Relaxed crystal structures

AsNS2F6 (C2/m), relaxed in optB86b-vdW:
{"group": "C2/m", "cell": {"a": 9.455, "b": 6.333, "c": 5.275, "beta": 91.1}, "sites": [["As", "2a", 0, 0, 0], ["N", "2d", 0, 0.5, 0.5], ["S", "4i", 0.3577, 0, 0.3688], ["F", "4i", 0.1021, 0, 0.7249], ["F", "8j", 0.1108, 0.197, 0.133]]}

YSF (P4/nmm), relaxed in optB86b-vdW:
{"group": "P4/nmm", "origin": 2, "cell": {"a": 3.761, "c": 6.819}, "sites": [["Y", "2c", 0.25, 0.25, 0.2263], ["S", "2c", 0.25, 0.25, 0.6438], ["F", "2a", 0.75, 0.25, 0]]}

Sr2SF2 (P-3m1), relaxed in optB86b-vdW:
{"group": "P-3m1", "cell": {"a": 4.149, "c": 6.887}, "sites": [["Sr", "2d", "1/3", "2/3", 0.2561], ["F", "2d", "1/3", "2/3", 0.6198], ["S", "1a", 0, 0, 0]]}

Sr3Cu2S2F4 (I4/mmm), relaxed in optB86b-vdW:
{"group": "I4/mmm", "cell": {"a": 3.983, "c": 22.916}, "sites": [["Sr", "2a", 0, 0, 0], ["Sr", "4e", 0, 0, 0.372], ["Cu", "4d", 0, 0.5, 0.25], ["S", "4e", 0, 0, 0.1896], ["F", "8g", 0, 0.5, 0.0643]]}

Ca3Cu2S2F4 (I4/mmm), relaxed in optB86b-vdW:
{"group": "I4/mmm", "cell": {"a": 3.803, "c": 22.076}, "sites": [["Ca", "2a", 0, 0, 0], ["Ca", "4e", 0, 0, 0.3771], ["Cu", "4d", 0, 0.5, 0.25], ["S", "4e", 0, 0, 0.1831], ["F", "8g", 0, 0.5, 0.0617]]}

SrY2S2F4 (I4mm), relaxed in optB86b-vdW:
{"group": "I4mm", "cell": {"a": 3.906, "c": 19.607}, "sites": [["Y", "2a", 0, 0, 0], ["Y", "2a", 0, 0, 0.664], ["Sr", "2a", 0, 0, 0.3404], ["S", "2a", 0, 0, 0.1824], ["S", "2a", 0, 0, 0.7973], ["F", "4b", 0, 0.5, 0.063], ["F", "4b", 0, 0.5, 0.9372]]}

Ca3Cu2S2F4 (R-3m), relaxed in optB86b-vdW:
{"group": "R-3m", "cell": {"a": 3.857, "c": 38.763}, "sites": [["Ca", "3a", 0, 0, 0], ["Ca", "6c", 0, 0, 0.4151], ["Cu", "6c", 0, 0, 0.1466], ["S", "6c", 0, 0, 0.2081], ["F", "6c", 0, 0, 0.3538], ["F", "6c", 0, 0, 0.0607]]}

Sr3Cu2S2F4 (R-3m), relaxed in r2SCAN:
{"group": "R-3m", "cell": {"a": 4.019, "c": 40.77}, "sites": [["Sr", "3a", 0, 0, 0], ["Sr", "6c", 0, 0, 0.4173], ["Cu", "6c", 0, 0, 0.147], ["S", "6c", 0, 0, 0.2046], ["F", "6c", 0, 0, 0.3549], ["F", "6c", 0, 0, 0.0617]]}

CaY2S2F4 (I4mm), relaxed in optB86b-vdW:
{"group": "I4mm", "cell": {"a": 3.85, "c": 19.264}, "sites": [["Y", "2a", 0, 0, 0], ["Y", "2a", 0, 0, 0.6658], ["Ca", "2a", 0, 0, 0.3389], ["S", "2a", 0, 0, 0.1901], ["S", "2a", 0, 0, 0.8044], ["F", "4b", 0, 0.5, 0.0676], ["F", "4b", 0, 0.5, 0.9385]]}

BaY2S2F4 (I4mm), relaxed in optB86b-vdW:
{"group": "I4mm", "cell": {"a": 3.953, "c": 20.279}, "sites": [["Y", "2a", 0, 0, 0], ["Y", "2a", 0, 0, 0.6577], ["Ba", "2a", 0, 0, 0.3372], ["S", "2a", 0, 0, 0.1729], ["S", "2a", 0, 0, 0.7847], ["F", "4b", 0, 0.5, 0.0585], ["F", "4b", 0, 0.5, 0.9375]]}

Ba3Cu2S2F4 (I4/mmm), relaxed in optB86b-vdW:
{"group": "I4/mmm", "cell": {"a": 4.164, "c": 24.072}, "sites": [["Ba", "2a", 0, 0, 0], ["Ba", "4e", 0, 0, 0.3669], ["Cu", "4d", 0, 0.5, 0.25], ["S", "4e", 0, 0, 0.1967], ["F", "8g", 0, 0.5, 0.0669]]}
